Relaxed structures from a DFT study of O on Si's site at the single Shockley stacking fault (4,2) on (0001) in SiC (P63mc)

They can include metastable forms and reference structures, such as a clean host or a free molecule. Learned potentials proposed many of the starting structures, and made any amorphous part.

A guest at one site (C144OSi143), relaxed in r2SCAN:
288
Lattice="9.2357 -5.3322 0 0 10.6644 0 -1.5393 -0.8887 30.214" pbc="T T T"
Si 4.624 -2.657 0.001
Si 3.104 0.016 -0.002
Si 6.169 0.013 0.005
Si 7.708 2.645 0.045
Si 1.565 2.68 -0.002
Si 4.629 2.673 0.01
Si 0.011 5.333 0.001
Si 3.095 5.336 0.005
Si 6.144 5.353 0.045
O 8.913 5.148 0.268
C 9.105 5.257 1.808
C 4.597 -2.673 1.896
C 7.664 -2.667 1.882
C 3.052 -0.007 1.885
C 6.135 -0.011 1.898
C 1.52 2.647 1.885
C 7.672 2.631 1.925
C 4.601 2.657 1.903
C -0.017 5.318 1.896
C 3.057 5.319 1.898
C 6.114 5.329 1.925
C 1.522 7.971 1.882
Si 6.133 -3.557 2.528
Si 1.497 -0.914 2.451
Si 4.592 -0.898 2.517
Si 7.676 -0.897 2.517
Si -0.044 1.754 2.451
Si 3.056 1.765 2.518
Si 6.13 1.755 2.533
Si 1.518 4.426 2.517
Si 4.585 4.432 2.533
Si 7.62 4.4 2.55
Si -0.015 7.09 2.528
Si 3.061 7.096 2.517
C 6.134 -3.562 4.412
C 1.497 -0.895 4.364
C 4.592 -0.899 4.404
C 7.674 -0.902 4.404
C -0.027 1.745 4.364
C 3.056 1.765 4.405
C 6.133 1.762 4.418
C 1.518 4.426 4.404
C 4.592 4.431 4.418
C 7.665 4.426 4.421
C -0.018 7.094 4.412
C 3.056 7.097 4.404
Si 7.672 -4.456 5.028
Si 3.047 -1.785 5.015
Si 6.133 -1.786 5.035
Si 1.512 0.873 5.012
Si 4.593 0.876 5.037
Si 7.676 0.874 5.037
Si -0.023 3.532 5.015
Si 3.054 3.54 5.037
Si 6.127 3.538 5.046
Si 1.52 6.205 5.035
Si 4.595 6.211 5.037
Si -0.023 8.873 5.028
C 7.679 -4.453 6.917
C 3.053 -1.785 6.909
C 6.137 -1.785 6.921
C 1.518 0.876 6.907
C 4.598 0.878 6.924
C 7.679 0.877 6.923
C -0.019 3.537 6.909
C 3.059 3.543 6.924
C 6.137 3.544 6.929
C 1.522 6.208 6.921
C 4.599 6.212 6.923
C -0.017 8.877 6.917
Si 4.597 -2.673 7.548
Si 7.678 -2.676 7.55
Si -0.017 -0.01 7.549
Si 3.057 -0.01 7.548
Si 1.52 2.653 7.548
Si -0.017 5.318 7.548
Si 1.521 7.988 7.55
Si 6.139 -0.009 7.555
Si 4.598 2.655 7.557
Si 7.68 2.656 7.554
Si 3.061 5.321 7.555
Si 6.14 5.324 7.554
C 4.603 -2.671 9.444
C 7.683 -2.673 9.444
C -0.013 -0.007 9.444
C 3.064 -0.007 9.443
C 6.144 -0.006 9.447
C 1.526 2.657 9.443
C 4.605 2.659 9.449
C 7.685 2.659 9.447
C -0.012 5.322 9.444
C 3.066 5.324 9.447
C 6.145 5.326 9.447
C 1.527 7.991 9.444
Si 7.685 -4.45 10.071
Si 3.065 -1.784 10.071
Si 6.145 -1.784 10.071
Si 1.527 0.882 10.071
Si 4.605 0.882 10.072
Si 7.685 0.881 10.071
Si -0.012 3.547 10.071
Si 3.066 3.547 10.072
Si 6.146 3.548 10.072
Si 1.527 6.214 10.071
Si 4.606 6.215 10.071
Si -0.011 8.881 10.071
C 7.69 -4.447 11.96
C 3.071 -1.781 11.96
C 6.15 -1.781 11.96
C 1.532 0.885 11.96
C 4.611 0.885 11.96
C 7.69 0.885 11.96
C -0.007 3.551 11.96
C 3.071 3.551 11.96
C 6.151 3.551 11.96
C 1.532 6.217 11.96
C 4.611 6.218 11.96
C -0.006 8.884 11.96
Si 6.151 -3.558 12.588
Si 1.533 -0.892 12.588
Si 4.612 -0.892 12.588
Si 7.691 -0.892 12.588
Si -0.006 1.774 12.588
Si 3.072 1.774 12.588
Si 6.151 1.774 12.588
Si 1.533 4.44 12.588
Si 4.612 4.44 12.588
Si 7.691 4.44 12.588
Si -0.006 7.107 12.588
Si 3.072 7.107 12.588
C 6.156 -3.555 14.477
C 1.538 -0.889 14.477
C 4.617 -0.889 14.477
C 7.696 -0.889 14.477
C -0.001 1.777 14.477
C 3.078 1.777 14.477
C 6.156 1.777 14.477
C 1.538 4.443 14.477
C 4.617 4.443 14.477
C 7.696 4.443 14.477
C -0.001 7.109 14.477
C 3.078 7.109 14.477
Si 4.618 -2.666 15.105
Si 7.697 -2.666 15.105
Si 0 0 15.105
Si 3.079 0 15.105
Si 6.157 0 15.104
Si 1.539 2.666 15.105
Si 4.618 2.666 15.104
Si 7.696 2.666 15.104
Si 0 5.332 15.105
Si 3.079 5.332 15.104
Si 6.157 5.332 15.104
Si 1.539 7.999 15.105
C 4.623 -2.663 16.993
C 7.702 -2.663 16.993
C 0.005 0.003 16.993
C 3.084 0.003 16.993
C 6.162 0.003 16.993
C 1.545 2.669 16.993
C 4.623 2.669 16.993
C 7.701 2.669 16.993
C 0.005 5.335 16.993
C 3.084 5.335 16.993
C 6.162 5.335 16.993
C 1.545 8.002 16.993
Si 7.702 -4.44 17.625
Si 3.085 -1.773 17.626
Si 6.163 -1.773 17.625
Si 1.545 0.892 17.626
Si 4.624 0.893 17.625
Si 7.702 0.893 17.625
Si 0.007 3.558 17.626
Si 3.085 3.558 17.625
Si 6.163 3.558 17.625
Si 1.546 6.225 17.625
Si 4.624 6.225 17.625
Si 0.006 8.891 17.625
C 7.707 -4.437 19.52
C 3.09 -1.77 19.52
C 6.169 -1.77 19.519
C 1.551 0.896 19.52
C 4.629 0.896 19.519
C 7.708 0.896 19.519
C 0.012 3.561 19.52
C 3.091 3.561 19.519
C 6.168 3.562 19.52
C 1.552 6.228 19.519
C 4.629 6.228 19.519
C 0.011 8.894 19.52
Si 4.631 -2.658 20.144
Si 7.709 -2.659 20.145
Si 0.012 0.007 20.145
Si 3.091 0.009 20.147
Si 6.169 0.008 20.145
Si 1.553 2.673 20.147
Si 4.63 2.674 20.146
Si 7.708 2.673 20.145
Si 0.013 5.34 20.144
Si 3.092 5.339 20.145
Si 6.169 5.339 20.145
Si 1.552 8.006 20.145
C 4.636 -2.656 22.031
C 7.714 -2.656 22.033
C 0.017 0.01 22.032
C 3.097 0.013 22.036
C 6.173 0.012 22.033
C 1.56 2.676 22.036
C 4.636 2.677 22.035
C 7.713 2.677 22.033
C 0.018 5.343 22.031
C 3.097 5.34 22.033
C 6.174 5.341 22.033
C 1.557 8.008 22.033
Si 6.175 -3.546 22.666
Si 1.559 -0.877 22.664
Si 4.636 -0.878 22.666
Si 7.714 -0.875 22.662
Si 0.02 1.789 22.664
Si 3.102 1.791 22.674
Si 6.175 1.79 22.67
Si 1.557 4.455 22.666
Si 4.637 4.453 22.67
Si 7.714 4.454 22.666
Si 0.017 7.121 22.666
Si 3.099 7.118 22.662
C 6.181 -3.545 24.56
C 1.565 -0.874 24.556
C 4.641 -0.877 24.56
C 7.717 -0.87 24.552
C 0.025 1.792 24.556
C 3.111 1.797 24.576
C 6.18 1.793 24.567
C 1.561 4.458 24.56
C 4.643 4.456 24.567
C 7.719 4.457 24.561
C 0.02 7.126 24.56
C 3.105 7.119 24.552
Si 4.642 -2.656 25.183
Si 7.72 -2.646 25.172
Si 0.025 0.015 25.18
Si 3.104 0.014 25.188
Si 6.179 0.014 25.185
Si 1.564 2.681 25.188
Si 4.655 2.688 25.213
Si 7.717 2.683 25.193
Si 0.02 5.348 25.183
Si 3.102 5.344 25.185
Si 6.182 5.342 25.193
Si 1.569 8.009 25.172
C 7.723 -2.635 27.049
C 1.579 8.006 27.049
C 4.645 -2.657 27.071
C 0.027 0.016 27.065
C 3.107 0.017 27.075
C 6.179 0.017 27.072
C 1.568 2.682 27.075
C 4.673 2.698 27.128
C 7.725 2.685 27.088
C 3.104 5.342 27.072
C 6.188 5.348 27.088
C 0.021 5.351 27.072
Si 7.726 -4.417 27.679
Si 3.106 -1.766 27.696
Si 6.18 -1.762 27.695
Si 1.563 0.903 27.698
Si 4.646 0.906 27.712
Si 7.716 0.903 27.705
Si 0.024 3.573 27.696
Si 3.107 3.571 27.712
Si 1.565 6.233 27.695
Si 4.64 6.231 27.705
Si 0.038 8.9 27.678
Si 6.234 3.599 27.776
C 7.709 -4.192 29.497
C 0.225 8.773 29.497
C 3.112 -1.768 29.584
C 6.161 -1.749 29.582
C 1.558 0.9 29.583
C 4.63 0.903 29.597
C 7.704 0.893 29.592
C 0.025 3.579 29.584
C 3.097 3.559 29.597
C 1.566 6.21 29.582
C 4.625 6.226 29.592
C 6.191 3.575 29.755
Si 6.148 -3.533 30.209
Si 0.014 7.091 30.209

A guest at one site (C144OSi143), relaxed in r2SCAN:
288
Lattice="9.2357 -5.3322 0 0 10.6644 0 -1.5393 -0.8887 30.214" pbc="T T T"
Si 4.609 -2.66 0.008
Si 3.093 0.02 0.044
Si 6.143 0.003 0.003
Si 9.227 0.001 0
Si 4.614 2.675 0
Si 3.069 5.344 0.003
Si 1.529 7.977 0.044
O 0.324 -0.186 0.266
C 0.132 -0.076 1.806
C 4.636 -2.676 1.902
C 7.718 -2.686 1.884
C 3.123 -0.004 1.924
C 6.18 -0.014 1.897
C 7.715 2.639 1.881
C 1.573 2.665 1.881
C 4.64 2.659 1.894
C 0.018 5.318 1.894
C 3.103 5.32 1.897
C 6.186 5.325 1.884
C 1.566 7.963 1.924
Si 0.046 1.753 2.449
Si 7.741 4.417 2.449
Si 6.181 -3.568 2.517
Si 1.617 -0.933 2.548
Si 4.653 -0.901 2.532
Si 7.72 -0.907 2.515
Si 3.105 1.774 2.526
Si 6.177 1.763 2.516
Si 1.562 4.435 2.516
Si 4.646 4.433 2.515
Si 0.016 7.089 2.526
Si 3.107 7.086 2.532
C 6.182 -3.568 4.404
C 1.573 -0.907 4.42
C 4.646 -0.902 4.416
C 7.72 -0.907 4.403
C 0.029 1.744 4.362
C 3.104 1.77 4.411
C 6.182 1.764 4.403
C 1.564 4.43 4.403
C 4.646 4.433 4.403
C 7.741 4.436 4.363
C 0.02 7.093 4.411
C 3.105 7.093 4.416
Si 7.726 -4.46 5.011
Si 3.111 -1.795 5.045
Si 6.183 -1.793 5.036
Si 1.565 0.875 5.027
Si 4.643 0.878 5.035
Si 7.718 0.872 5.033
Si 0.025 3.531 5.014
Si 3.105 3.546 5.033
Si 6.191 3.546 5.014
Si 1.561 6.206 5.035
Si 4.645 6.207 5.036
Si 0.025 8.872 5.027
C 7.72 -4.457 6.906
C 3.1 -1.789 6.928
C 6.178 -1.79 6.922
C 1.559 0.878 6.916
C 4.639 0.879 6.921
C 7.715 0.875 6.92
C 0.021 3.536 6.908
C 3.1 3.546 6.92
C 6.184 3.547 6.908
C 1.559 6.208 6.921
C 4.64 6.21 6.922
C 0.019 8.876 6.916
Si 7.718 -2.68 7.546
Si 0.019 -0.011 7.547
Si 1.56 2.655 7.549
Si 4.641 2.659 7.547
Si 7.717 2.655 7.549
Si 0.019 5.317 7.547
Si 6.181 5.322 7.546
Si 4.639 -2.678 7.556
Si 3.098 -0.009 7.552
Si 6.176 -0.012 7.553
Si 3.099 5.322 7.553
Si 1.557 7.987 7.552
C 4.633 -2.674 9.448
C 7.712 -2.676 9.442
C 0.015 -0.008 9.442
C 3.093 -0.007 9.445
C 6.171 -0.008 9.446
C 1.554 2.658 9.443
C 4.635 2.66 9.442
C 7.711 2.658 9.443
C 0.014 5.322 9.442
C 3.094 5.325 9.446
C 6.174 5.324 9.442
C 1.553 7.99 9.445
Si 7.711 -4.451 10.07
Si 3.092 -1.785 10.071
Si 6.172 -1.786 10.071
Si 1.553 0.882 10.07
Si 4.632 0.882 10.07
Si 7.71 0.881 10.069
Si 0.014 3.546 10.07
Si 3.093 3.548 10.069
Si 6.172 3.548 10.07
Si 1.552 6.213 10.07
Si 4.633 6.213 10.071
Si 0.013 8.88 10.07
C 7.705 -4.448 11.958
C 3.087 -1.782 11.959
C 6.167 -1.782 11.959
C 1.548 0.884 11.958
C 4.627 0.885 11.958
C 7.705 0.884 11.958
C 0.009 3.55 11.958
C 3.088 3.55 11.958
C 6.166 3.551 11.958
C 1.548 6.216 11.958
C 4.627 6.216 11.959
C 0.008 8.883 11.958
Si 6.165 -3.559 12.587
Si 1.547 -0.892 12.587
Si 4.626 -0.892 12.586
Si 7.705 -0.893 12.587
Si 0.008 1.774 12.587
Si 3.086 1.774 12.587
Si 6.165 1.774 12.586
Si 1.547 4.439 12.586
Si 4.626 4.439 12.587
Si 7.704 4.44 12.587
Si 0.008 7.106 12.587
Si 3.086 7.105 12.586
C 6.16 -3.556 14.476
C 1.542 -0.89 14.476
C 4.621 -0.89 14.476
C 7.699 -0.89 14.476
C 0.003 1.777 14.476
C 3.081 1.776 14.476
C 6.16 1.776 14.476
C 1.542 4.442 14.476
C 4.621 4.442 14.476
C 7.699 4.443 14.476
C 0.003 7.109 14.476
C 3.081 7.109 14.476
Si 4.62 -2.667 15.103
Si 7.698 -2.666 15.103
Si 0.002 0 15.103
Si 3.08 0 15.103
Si 6.159 0 15.103
Si 1.541 2.666 15.103
Si 4.62 2.666 15.103
Si 7.698 2.666 15.103
Si 0.002 5.332 15.103
Si 3.08 5.332 15.103
Si 6.159 5.332 15.103
Si 1.541 7.998 15.103
C 4.614 -2.664 16.992
C 7.693 -2.663 16.992
C -0.003 0.003 16.992
C 3.075 0.002 16.991
C 6.154 0.003 16.992
C 1.536 2.669 16.992
C 4.614 2.669 16.992
C 7.693 2.669 16.991
C -0.003 5.335 16.991
C 3.075 5.335 16.992
C 6.154 5.335 16.992
C 1.536 8.001 16.991
Si 7.692 -4.44 17.624
Si 3.074 -1.774 17.624
Si 6.152 -1.774 17.624
Si 1.535 0.892 17.624
Si 4.613 0.892 17.624
Si 7.692 0.892 17.624
Si -0.004 3.558 17.624
Si 3.074 3.558 17.624
Si 6.153 3.558 17.624
Si 1.535 6.224 17.624
Si 4.614 6.224 17.624
Si -0.004 8.89 17.624
C 7.687 -4.437 19.518
C 3.068 -1.772 19.518
C 6.147 -1.771 19.519
C 1.53 0.895 19.518
C 4.607 0.895 19.518
C 7.687 0.895 19.518
C -0.01 3.562 19.518
C 3.069 3.562 19.519
C 6.148 3.561 19.518
C 1.53 6.228 19.518
C 4.608 6.227 19.519
C -0.009 8.893 19.518
Si 4.606 -2.66 20.145
Si 7.686 -2.659 20.144
Si -0.01 0.006 20.144
Si 3.067 0.006 20.144
Si 6.146 0.007 20.143
Si 1.528 2.673 20.143
Si 4.607 2.673 20.144
Si 7.686 2.673 20.144
Si -0.01 5.34 20.144
Si 3.068 5.341 20.145
Si 6.147 5.339 20.144
Si 1.529 8.005 20.145
C 4.599 -2.657 22.034
C 7.681 -2.656 22.031
C -0.015 0.009 22.032
C 3.062 0.008 22.031
C 6.141 0.011 22.03
C 1.523 2.676 22.03
C 4.602 2.676 22.031
C 7.682 2.676 22.032
C -0.014 5.344 22.031
C 3.062 5.345 22.034
C 6.142 5.342 22.031
C 1.523 8.009 22.034
Si 6.139 -3.544 22.663
Si 1.522 -0.88 22.668
Si 4.602 -0.878 22.665
Si 7.681 -0.876 22.66
Si -0.016 1.786 22.664
Si 3.06 1.786 22.66
Si 6.142 1.789 22.664
Si 1.523 4.453 22.665
Si 4.6 4.455 22.663
Si 7.68 4.454 22.665
Si -0.016 7.122 22.668
Si 3.057 7.123 22.673
C 6.133 -3.54 24.554
C 1.516 -0.877 24.565
C 4.598 -0.875 24.558
C 7.677 -0.87 24.55
C -0.022 1.787 24.558
C 3.054 1.786 24.55
C 6.138 1.793 24.558
C 1.518 4.455 24.558
C 4.594 4.458 24.554
C 7.676 4.456 24.56
C -0.022 7.125 24.565
C 3.047 7.128 24.574
Si 4.595 -2.651 25.187
Si 7.674 -2.646 25.171
Si -0.023 0.01 25.192
Si 3.057 0.012 25.184
Si 6.138 0.016 25.182
Si 1.517 2.676 25.182
Si 4.59 2.677 25.171
Si 7.677 2.683 25.192
Si -0.02 5.346 25.184
Si 3.055 5.346 25.187
Si 6.134 5.347 25.179
Si 1.504 8.02 25.212
C 7.672 -2.635 27.048
C 4.58 2.673 27.048
C 4.591 -2.65 27.074
C -0.029 0.016 27.087
C 3.055 0.01 27.071
C 6.138 0.018 27.07
C 1.514 2.675 27.07
C 7.669 2.685 27.087
C -0.02 5.349 27.071
C 3.052 5.349 27.074
C 6.132 5.347 27.063
C 1.486 8.03 27.126
Si 7.668 -4.418 27.677
Si 3.052 -1.762 27.71
Si 6.135 -1.76 27.695
Si 1.519 0.898 27.703
Si 4.594 0.901 27.694
Si 7.679 0.903 27.703
Si -0.022 3.57 27.694
Si 3.053 3.566 27.695
Si 6.121 3.568 27.677
Si 1.513 6.238 27.71
Si 4.596 6.234 27.696
Si -0.075 8.931 27.775
C 7.685 -4.192 29.496
C 5.935 3.44 29.496
C 3.062 -1.774 29.595
C 6.134 -1.754 29.582
C 1.534 0.893 29.591
C 4.593 0.878 29.581
C 7.691 0.892 29.591
C -0.002 3.583 29.581
C 3.048 3.564 29.582
C 1.529 6.235 29.595
C 4.601 6.232 29.582
C -0.032 8.906 29.753
Si 6.133 -3.541 30.21
Si 0.011 1.799 30.207
Si 6.144 1.759 30.207
Si 4.594 4.459 30.21

A guest at one site (C144OSi143), relaxed in r2SCAN:
288
Lattice="9.2357 -5.3322 0 0 10.6644 0 -1.5393 -0.8887 30.214" pbc="T T T"
Si 7.685 -2.645 0.009
Si 2.981 0.008 0.009
Si 6.123 0.009 0.002
Si 7.718 2.627 0.007
Si 1.552 2.687 0.009
Si 4.623 2.665 0.003
Si 0 5.316 0.001
Si 3.113 5.341 0.002
Si 6.256 5.34 0.009
Si 1.518 7.959 0.007
Si 4.613 7.997 0.003
C 4.62 -2.668 1.896
C 7.693 -2.658 1.897
C 3.062 -0.002 1.896
C 6.148 0.001 1.895
C 1.544 2.675 1.897
C 4.617 2.664 1.896
C 7.699 2.659 1.897
C 0 5.33 1.896
C 3.089 5.334 1.895
C 6.175 5.33 1.896
C 1.537 7.991 1.897
C 0 0.004 2.146
Si 6.163 -3.555 2.523
Si 1.545 -0.901 2.543
Si 4.611 -0.89 2.517
Si 7.693 -0.885 2.522
Si 0 1.797 2.522
Si 3.073 1.777 2.523
Si 6.154 1.776 2.524
Si 1.544 4.447 2.522
Si 4.626 4.442 2.517
Si 7.692 4.431 2.543
Si 0 7.105 2.528
Si 3.082 7.108 2.524
C 6.159 -3.556 4.41
C 1.549 -0.899 4.435
C 4.616 -0.89 4.408
C 7.695 -0.886 4.411
C 0 1.791 4.425
C 3.078 1.776 4.41
C 6.155 1.776 4.412
C 1.541 4.447 4.411
C 4.62 4.442 4.408
C 7.687 4.433 4.435
C 0 7.108 4.415
C 3.081 7.108 4.412
Si 7.699 -4.444 5.04
Si 3.085 -1.783 5.048
Si 6.158 -1.778 5.036
Si 1.538 0.888 5.04
Si 4.616 0.886 5.037
Si 7.695 0.889 5.04
Si 6.152 3.55 5.048
Si 0 3.562 5.043
Si 3.079 3.554 5.036
Si 1.541 6.221 5.04
Si 4.62 6.218 5.037
Si 0 8.884 5.047
C 7.697 -4.444 6.929
C 3.083 -1.781 6.933
C 6.158 -1.778 6.925
C 1.54 0.888 6.929
C 4.617 0.887 6.926
C 7.696 0.889 6.927
C 0 3.559 6.93
C 3.079 3.554 6.925
C 6.154 3.552 6.933
C 1.54 6.221 6.927
C 4.619 6.219 6.926
C 0 8.885 6.933
Si 4.621 -2.668 7.56
Si 7.697 -2.666 7.558
Si 0 0 7.559
Si 3.079 -0.001 7.559
Si 6.157 -0.001 7.557
Si 1.539 2.667 7.558
Si 4.616 2.664 7.56
Si 7.695 2.665 7.561
Si 0 5.334 7.56
Si 3.08 5.331 7.557
Si 6.157 5.331 7.559
Si 1.541 7.997 7.561
C 4.62 -2.667 9.453
C 7.697 -2.666 9.451
C 0 0 9.452
C 3.079 -0.001 9.452
C 6.157 -0.001 9.451
C 1.54 2.666 9.451
C 4.617 2.665 9.453
C 7.696 2.665 9.453
C 0 5.333 9.453
C 3.079 5.332 9.451
C 6.157 5.332 9.452
C 1.54 7.998 9.453
Si 7.697 -4.444 10.075
Si 3.08 -1.778 10.076
Si 6.158 -1.778 10.076
Si 1.54 0.889 10.075
Si 4.618 0.888 10.076
Si 7.696 0.888 10.076
Si 0 3.555 10.075
Si 3.078 3.554 10.076
Si 6.157 3.554 10.076
Si 1.54 6.221 10.076
Si 4.619 6.22 10.076
Si 0 8.887 10.076
C 7.697 -4.444 11.963
C 3.079 -1.778 11.963
C 6.158 -1.777 11.963
C 1.54 0.889 11.963
C 4.618 0.888 11.963
C 7.697 0.888 11.964
C 0 3.555 11.963
C 3.079 3.555 11.963
C 6.157 3.555 11.963
C 1.54 6.221 11.964
C 4.618 6.221 11.963
C 0 8.887 11.963
Si 6.158 -3.555 12.589
Si 1.54 -0.889 12.589
Si 4.618 -0.889 12.59
Si 7.697 -0.889 12.59
Si 0 1.777 12.589
Si 3.079 1.777 12.589
Si 6.157 1.777 12.59
Si 1.54 4.443 12.59
Si 4.618 4.443 12.59
Si 7.697 4.443 12.589
Si 0 7.109 12.59
Si 3.079 7.109 12.59
C 6.158 -3.555 14.477
C 1.54 -0.889 14.477
C 4.618 -0.889 14.478
C 7.697 -0.889 14.478
C 0 1.778 14.477
C 3.079 1.777 14.477
C 6.157 1.777 14.478
C 1.54 4.444 14.478
C 4.618 4.444 14.478
C 7.697 4.444 14.477
C 0 7.11 14.478
C 3.079 7.11 14.478
Si 4.618 -2.666 15.103
Si 7.697 -2.666 15.103
Si 0 0 15.103
Si 3.079 0 15.103
Si 6.158 0 15.103
Si 1.54 2.666 15.103
Si 4.618 2.666 15.103
Si 7.697 2.666 15.103
Si 0 5.332 15.103
Si 3.079 5.332 15.103
Si 6.157 5.332 15.103
Si 1.54 7.998 15.103
C 4.618 -2.666 16.99
C 7.697 -2.666 16.99
C 0 0 16.99
C 3.079 0 16.99
C 6.157 0 16.99
C 1.54 2.666 16.99
C 4.618 2.667 16.99
C 7.697 2.666 16.99
C 0.001 5.332 16.99
C 3.079 5.333 16.99
C 6.157 5.333 16.99
C 1.54 7.999 16.99
Si 7.697 -4.443 17.621
Si 3.079 -1.777 17.621
Si 6.158 -1.777 17.621
Si 1.54 0.889 17.621
Si 4.618 0.889 17.621
Si 7.697 0.889 17.621
Si 0 3.555 17.621
Si 3.079 3.555 17.621
Si 6.157 3.555 17.621
Si 1.54 6.221 17.621
Si 4.618 6.221 17.621
Si 0.001 8.887 17.621
C 7.697 -4.443 19.514
C 3.079 -1.776 19.514
C 6.157 -1.777 19.514
C 1.54 0.889 19.514
C 4.618 0.89 19.513
C 7.697 0.889 19.513
C 0 3.555 19.514
C 3.078 3.556 19.514
C 6.157 3.556 19.514
C 1.54 6.222 19.513
C 4.618 6.222 19.514
C 0.001 8.888 19.514
Si 4.618 -2.665 20.138
Si 7.697 -2.666 20.138
Si 0.001 0.001 20.137
Si 3.079 0.001 20.138
Si 6.157 0 20.136
Si 1.54 2.667 20.138
Si 4.617 2.667 20.137
Si 7.697 2.667 20.136
Si 0.001 5.332 20.136
Si 3.079 5.333 20.138
Si 6.157 5.333 20.138
Si 1.541 7.999 20.137
C 4.618 -2.665 22.025
C 7.697 -2.665 22.025
C 0.001 0.002 22.024
C 3.079 0.001 22.026
C 6.156 0 22.022
C 1.54 2.667 22.025
C 4.617 2.668 22.024
C 7.697 2.667 22.022
C 0.002 5.332 22.022
C 3.079 5.333 22.026
C 6.157 5.334 22.024
C 1.541 8 22.024
Si 6.157 -3.553 22.657
Si 1.54 -0.887 22.656
Si 4.618 -0.888 22.657
Si 7.697 -0.886 22.653
Si 0.001 1.779 22.657
Si 3.079 1.778 22.657
Si 6.155 1.777 22.65
Si 1.54 4.444 22.657
Si 4.618 4.445 22.656
Si 7.697 4.445 22.653
Si 0.003 7.109 22.65
Si 3.079 7.11 22.657
C 7.697 -0.882 24.543
C 6.154 1.776 24.54
C 7.697 4.444 24.544
C 0.004 7.108 24.54
C 6.157 -3.551 24.551
C 1.539 -0.887 24.55
C 4.617 -0.888 24.551
C 0.001 1.781 24.551
C 3.079 1.778 24.552
C 1.541 4.444 24.551
C 4.619 4.445 24.55
C 3.079 7.11 24.552
Si 4.617 -2.665 25.18
Si 7.697 -2.656 25.169
Si -0.002 0.003 25.172
Si 3.078 0.001 25.178
Si 6.156 0.001 25.172
Si 1.541 2.667 25.18
Si 4.62 2.667 25.171
Si 7.697 2.66 25.151
Si 0.002 5.334 25.172
Si 3.08 5.333 25.178
Si 6.16 5.335 25.172
Si 1.538 7.999 25.171
C 7.697 -2.648 27.048
C 7.697 2.649 27.025
C 4.612 -2.665 27.071
C -0.005 0 27.062
C 3.076 0.001 27.067
C 6.154 0.001 27.06
C 1.546 2.667 27.071
C 4.624 2.666 27.062
C 0.004 5.333 27.06
C 3.082 5.334 27.067
C 6.163 5.332 27.062
C 1.534 7.998 27.062
Si 7.697 -4.43 27.68
Si 3.066 -1.776 27.695
Si 6.153 -1.774 27.693
Si 1.534 0.888 27.695
Si 4.618 0.889 27.691
Si 7.697 0.88 27.684
Si 6.181 3.546 27.652
Si 0.005 3.558 27.693
Si 3.092 3.556 27.695
Si 1.54 6.222 27.691
Si 4.623 6.22 27.695
Si -0.023 8.879 27.652
C 7.697 -4.193 29.504
C 6.308 3.494 29.537
C -0.15 8.826 29.537
C 3.016 -1.776 29.584
C 6.129 -1.758 29.583
C 1.529 0.89 29.584
C 4.615 0.894 29.579
C 7.697 0.853 29.576
C 0.029 3.575 29.583
C 3.142 3.556 29.584
C 1.543 6.227 29.579
C 4.629 6.222 29.584
O 7.697 4.075 29.936
